Relaxed surfaces of Tb4Rh7Sb6 (Im-3m)

Miller indices refer to the conventional cell with roughly a = 8.8 Å. A slab's termination, or an adsorbate's site, needn't be the most stable one. Unless it was free, the lattice is the bulk crystal's, which may come from another functional.

A (111) slab (35 Rh, 30 Sb and 20 Tb atoms), relaxed in r2SCAN with the first 31 atoms held:
85
Lattice="12.374 0 0 6.187 10.7162 0 0 0 27.0918" pbc="T T F"
Rh 0 0 11.824
Sb 6.187 1.297 12.742
Sb 4.217 4.709 12.742
Sb 8.157 4.709 12.742
Tb 3.094 1.786 13.087
Tb 9.281 1.786 13.087
Rh 10.827 4.465 13.087
Rh 13.921 4.465 13.087
Tb 6.187 7.144 13.087
Rh 9.281 7.144 13.087
Tb 12.374 7.144 13.087
Rh 15.468 7.144 13.087
Rh 10.827 9.823 13.087
Rh 13.921 9.823 13.087
Sb 12.374 2.275 13.433
Sb 8.157 9.579 13.433
Sb 16.591 9.579 13.433
Rh 6.187 3.572 14.35
Sb 12.374 4.869 15.268
Sb 10.404 8.282 15.268
Sb 14.344 8.282 15.268
Tb 0 0 15.613
Rh 3.094 0 15.613
Tb 6.187 0 15.613
Rh 9.281 0 15.613
Rh 1.547 2.679 15.613
Rh 10.827 2.679 15.613
Tb 3.094 5.358 15.613
Tb 9.281 5.358 15.613
Rh 4.64 8.037 15.613
Rh 7.734 8.037 15.613
Sb 12.374 4.779 7.484
Sb 10.326 8.327 7.484
Sb 14.422 8.327 7.484
Tb 0 0 7.931
Sb 4.068 2.349 8.165
Sb 8.306 2.349 8.165
Rh 10.946 2.668 8.23
Rh 13.802 2.668 8.23
Tb 9.321 5.381 8.151
Tb 15.427 5.381 8.151
Sb 6.187 6.019 8.165
Rh 7.783 8.146 8.23
Rh 16.965 8.146 8.23
Rh 9.211 10.619 8.23
Rh 15.537 10.619 8.23
Tb 12.374 10.67 8.151
Rh 12.374 7.144 9.348
Sb 1.979 1.143 10.279
Sb 10.395 1.143 10.279
Tb 6.187 3.572 10.322
Sb 6.187 8.431 10.279
Tb 12.374 3.621 10.507
Tb 9.323 8.906 10.507
Tb 15.425 8.906 10.507
Rh 4.659 0.936 10.553
Rh 7.715 0.936 10.553
Rh 3.14 3.567 10.553
Rh 9.234 3.567 10.553
Rh 4.668 6.214 10.553
Rh 7.706 6.214 10.553
Sb 10.406 6.008 10.92
Sb 14.342 6.008 10.92
Sb 12.374 9.416 10.92
Sb 4.228 2.441 15.891
Sb 8.146 2.441 15.891
Sb 6.187 5.834 15.891
Rh 12.374 7.144 16.811
Rh 4.774 0.884 17.93
Rh 7.6 0.884 17.93
Rh 3.152 3.693 17.93
Rh 9.222 3.693 17.93
Rh 4.565 6.14 17.93
Rh 7.809 6.14 17.93
Sb 2.167 1.251 17.975
Sb 10.207 1.251 17.975
Tb 12.374 3.575 18.041
Sb 6.187 8.214 17.975
Tb 9.283 8.929 18.041
Tb 15.465 8.929 18.041
Tb 6.187 3.572 18.248
Rh 0 0 18.39
Sb 10.345 5.973 18.659
Sb 14.403 5.973 18.659
Sb 12.374 9.487 18.659

A (211) slab (21 Rh, 18 Sb and 12 Tb atoms), relaxed in r2SCAN:
51
Lattice="7.5775 0 0 0 12.374 0 0 0 26.0962" pbc="T T F"
Tb 6.269 2.839 7.987
Sb 1.679 4.067 8.103
Sb 6.796 12.185 8.112
Sb 1.53 8.281 8.269
Rh 1.243 1.559 8.805
Rh 1.331 10.808 8.854
Tb 3.768 12.37 9.298
Rh 3.784 3.051 9.44
Tb 3.546 6.199 9.484
Rh 3.607 9.256 9.582
Rh 0.204 6.23 9.716
Sb 5.946 8.21 10.34
Rh 6.277 1.544 10.369
Rh 6.283 10.882 10.435
Sb 5.936 4.351 10.576
Sb 0.894 0.016 10.869
Tb 1.224 3.176 11.171
Tb 1.22 9.25 11.262
Sb 1.629 6.214 11.829
Sb 4.118 2.008 11.907
Sb 4.13 10.402 11.902
Rh 3.809 4.683 12.14
Rh 3.848 7.713 12.102
Rh 2.526 0.005 13.048
Tb 6.315 0.013 13.048
Rh 6.315 3.161 13.048
Tb 6.315 6.324 13.048
Rh 6.315 9.26 13.048
Rh 1.243 4.683 13.956
Rh 1.204 7.713 13.994
Sb 0.933 2.008 14.189
Sb 0.921 10.402 14.194
Sb 3.423 6.214 14.267
Tb 3.832 9.25 14.834
Tb 3.828 3.176 14.925
Sb 4.157 0.016 15.227
Sb 6.694 4.351 15.521
Rh 6.352 1.544 15.727
Rh 6.346 10.882 15.661
Sb 6.684 8.21 15.756
Rh 4.848 6.23 16.38
Rh 1.445 9.256 16.515
Tb 1.506 6.199 16.612
Rh 1.267 3.051 16.656
Tb 1.284 12.37 16.799
Rh 3.721 10.808 17.243
Rh 3.809 1.559 17.291
Sb 3.521 8.281 17.827
Sb 3.373 4.067 17.993
Sb 5.833 12.185 17.984
Tb 6.361 2.839 18.109

A (110) slab (14 Rh, 12 Sb and 8 Tb atoms), relaxed in r2SCAN with the first 15 atoms held:
34
Lattice="7.5775 0 0 -2.5258 7.1441 0 0 0 26.2073" pbc="T T F"
Rh 6.315 0.893 10.784
Rh -1.263 6.251 10.784
Tb 3.789 0 12.33
Sb 0.917 1.297 12.33
Tb -1.263 3.572 12.33
Rh 2.526 3.572 12.33
Sb 4.134 5.847 12.33
Rh 6.315 0.893 13.877
Rh -1.263 6.251 13.877
Sb 4.134 2.435 14.3
Sb 0.917 4.709 14.3
Rh 3.789 0 15.424
Tb 1.263 1.786 15.424
Rh -1.263 3.572 15.424
Tb 3.789 5.358 15.424
Sb 5.767 1.28 8.031
Rh 3.596 2.815 8.021
Rh 1.456 4.329 8.021
Sb -0.715 5.864 8.031
Tb 1.184 1.675 9.063
Tb 3.868 5.47 9.063
Rh 3.789 0 9.398
Rh -1.263 3.572 9.398
Sb 4.113 2.45 10.438
Sb 0.939 4.694 10.438
Sb 5.913 1.177 16.512
Sb -0.861 5.967 16.512
Rh 3.742 2.712 17.01
Rh 1.309 4.432 17.01
Rh 0 0 17.987
Tb 3.789 0 18.337
Tb -1.263 3.572 18.337
Sb 1.525 2.157 18.624
Sb 3.526 4.987 18.624

A (321) slab (35 Rh, 30 Sb and 20 Tb atoms), relaxed in r2SCAN with the first 33 atoms held:
85
Lattice="7.5775 0 0 -2.5258 18.9016 0 0 0 27.9216" pbc="T T F"
Sb 6.66 0.799 11.727
Rh 1.263 9.788 11.887
Rh -1.263 14.514 11.887
Sb 4.134 4.971 12.367
Rh 6.315 3.375 12.472
Tb 3.789 8.101 12.472
Rh 1.263 12.826 12.472
Tb -1.263 17.552 12.472
Rh 2.526 17.552 12.472
Sb 3.443 11.231 12.576
Rh 1.263 1.688 13.056
Rh 6.315 6.413 13.056
Sb 0.917 15.402 13.216
Sb -0.917 9.081 13.321
Tb 1.263 4.725 13.641
Tb 3.789 14.176 13.641
Sb 3.443 0.369 13.961
Sb -0.917 12.95 14.066
Rh 3.789 3.038 14.225
Rh 1.263 7.763 14.225
Sb 4.134 17.122 14.705
Tb 6.315 1.35 14.81
Rh 3.789 6.076 14.81
Tb 1.263 10.801 14.81
Rh 5.052 10.801 14.81
Rh -1.263 15.526 14.81
Sb 5.969 4.48 14.915
Rh 1.263 13.839 15.395
Rh -1.263 18.564 15.395
Sb 3.443 8.651 15.555
Sb 1.609 2.331 15.659
Tb 6.315 7.426 15.979
Tb 1.263 16.876 15.979
Sb -0.808 18.479 7.741
Rh 1.405 16.96 8.145
Sb 4.014 3.629 8.548
Rh 3.586 15.55 8.633
Rh 3.759 1.057 8.657
Tb 3.757 18.424 8.747
Sb -1.815 14.028 9.135
Sb 4.226 7.675 9.204
Tb 1.244 8.831 9.284
Rh 6.098 2.438 9.676
Rh -1.277 16.629 9.692
Sb 1.817 11.765 9.913
Tb 1.163 14.818 10.009
Tb 6.13 5.387 10.143
Rh 1.274 0.655 10.221
Rh 2.702 5.405 10.315
Rh 3.815 10.011 10.316
Sb 0.923 17.994 10.363
Sb 0.881 3.273 10.64
Rh 6.329 8.479 10.708
Rh 3.83 13.224 10.846
Sb 4.119 15.888 11.043
Tb -1.215 11.481 11.074
Tb 3.743 2.088 11.292
Sb 0.892 7.021 11.6
Sb 3.47 12.484 16.271
Sb 1.644 6.121 16.412
Rh 3.793 0.972 16.622
Rh 3.733 15.2 16.562
Rh -0.05 4.059 16.891
Sb -0.914 10.398 16.964
Tb 3.93 4.055 17.155
Rh 1.286 8.786 17.15
Tb -1.232 13.554 17.173
Sb -1.688 16.667 17.184
Rh 3.706 18.235 17.165
Rh 1.314 11.706 17.613
Rh 3.785 7.142 17.769
Sb 6.028 1.941 18.045
Sb 1.646 14.254 18.136
Tb 1.279 0.628 18.16
Tb 3.797 10.062 18.54
Rh 6.32 8.465 18.67
Sb 5.898 5.868 18.844
Rh 3.968 13.174 18.753
Sb 1.49 18.193 18.871
Rh -0.092 15.948 18.973
Tb 1.278 7.054 19.245
Rh -1.373 11.542 19.245
Tb 3.811 16.064 19.288
Sb 0.754 10.057 19.699
Sb -1.564 13.984 20.237
